Relaxed structures: GaAs0.875Sb0.125/AlAs0.875Sb0.125 on GaAs0.875Sb0.125(001)

Each layer is strained to the substrate's lattice, and an alloy is one quasirandom cell.

Bulk AlAs0.875Sb0.125, strained in its (001) plane (AlAs0.875Sb0.125), relaxed in r2SCAN+rVV10:
{"group": "C2", "cell": {"a": 11.416, "b": 11.416, "c": 11.493, "beta": 90.0}, "sites": [["Al", "2a", 0, 0.0009, 0], ["Al", "2a", 0, 0.4867, 0], ["Al", "2b", 0, 0.0019, 0.5], ["Al", "2b", 0, 0.5, 0.5], ["Al", "4c", 0.0007, 0.2486, 0.7477], ["Al", "4c", 0.0062, 0.7561, 0.7423], ["Al", "4c", 0.2435, 0.9951, 0.7404], ["Al", "4c", 0.2441, 0.2558, 0.0077], ["Al", "4c", 0.249, 0.2492, 0.5018], ["Al", "4c", 0.2496, 0.0004, 0.2505], ["As", "4c", 0.1229, 0.1253, 0.6224], ["As", "4c", 0.1229, 0.1248, 0.1275], ["As", "4c", 0.1246, 0.3728, 0.3776], ["As", "4c", 0.1248, 0.8776, 0.8727], ["As", "4c", 0.1252, 0.8771, 0.3775], ["As", "4c", 0.1258, 0.3723, 0.8719], ["As", "4c", 0.1272, 0.6248, 0.6224], ["Sb", "4c", 0.1266, 0.6254, 0.1271]]}

A superlattice of the two layers (24 Al, 42 As, 24 Ga and 6 Sb atoms), relaxed in r2SCAN:
96
Lattice="8.0723 0 0 0 8.0723 0 0 0 34.369" pbc="T T T"
Ga 3.941 4.042 0.627
Ga 0.088 4.054 0.655
Ga 0.033 8.06 0.785
Ga 4.001 8.068 0.756
As 2.025 4.048 2.145
Sb 6.042 4.05 2.135
As 2.027 8.064 2.204
As 6.044 8.065 2.155
Ga 6.042 1.939 3.626
Ga 2.028 2.028 3.571
Ga 2.023 6.048 3.6
Ga 6.047 6.141 3.657
As 0.01 2.009 4.977
As 4.024 2.007 5.025
As 0.01 6.066 5.028
As 4.024 6.067 5.042
Ga 0.013 0.027 6.409
Ga 4.039 4.033 6.431
Ga 8.07 4.011 6.395
Ga 4.022 0.004 6.451
As 1.997 0.023 7.825
As 6.074 0.018 7.827
As 2 4.017 7.825
As 6.074 4.016 7.825
Ga 6.145 6.05 9.198
Ga 1.937 6.069 9.178
Ga 2.011 2.005 9.264
Ga 6.059 2.02 9.277
As 0.009 2.007 10.685
As 4.024 1.999 10.685
As 0.016 6.067 10.677
Sb 4.03 6.059 10.69
Ga 8.065 0.004 12.127
Ga 0.076 4.035 12.066
Ga 4.05 0.086 12.21
Ga 3.937 3.933 12.153
As 2 0.021 13.547
As 6.076 0.026 13.61
As 1.986 4.015 13.599
Sb 6.067 4.02 13.611
Ga 1.987 1.983 15.004
Ga 2.015 6.09 14.961
Ga 6.084 1.934 15.133
Ga 6.053 6.147 15.087
As 3.992 1.976 16.446
As 0.042 6.097 16.445
As 3.99 6.097 16.434
As 0.045 1.976 16.504
Al 3.931 4.041 17.778
Al 0.105 4.051 17.807
Al 0.032 8.057 17.936
Al 4.004 8.067 17.907
As 2.029 4.045 19.317
Sb 6.044 4.046 19.292
As 6.045 8.061 19.306
As 2.028 8.062 19.361
Al 2.031 2.022 20.737
Al 6.042 1.924 20.799
Al 2.026 6.049 20.765
Al 6.049 6.147 20.829
As 0.015 2.006 22.145
As 4.022 2.006 22.198
As 0.016 6.064 22.198
As 4.022 6.065 22.216
Al 0.014 0.026 23.582
Al 4.023 0.004 23.625
Al 0 4.009 23.566
Al 4.04 4.031 23.608
As 1.998 0.024 25.001
As 6.075 0.023 25.002
As 2 4.011 25.001
As 6.076 4.011 25
Al 2.011 2.003 26.445
Al 6.156 6.05 26.371
Al 1.926 6.066 26.355
Al 6.063 2.02 26.459
As 0.011 2.005 27.873
As 4.025 1.995 27.865
As 0.015 6.071 27.872
Sb 4.031 6.063 27.878
Al 8.069 0.008 29.322
Al 0.09 4.034 29.256
Al 4.046 0.098 29.415
Al 3.931 3.924 29.351
As 1.995 0.022 30.758
As 6.081 0.026 30.805
As 1.984 4.017 30.816
Sb 6.074 4.022 30.822
Al 1.988 1.986 32.22
Al 2.015 6.089 32.179
Al 6.053 6.163 32.306
Al 6.082 1.92 32.35
As 3.992 6.1 33.64
As 0.043 1.976 33.709
As 3.993 1.976 33.652
As 0.04 6.102 33.653
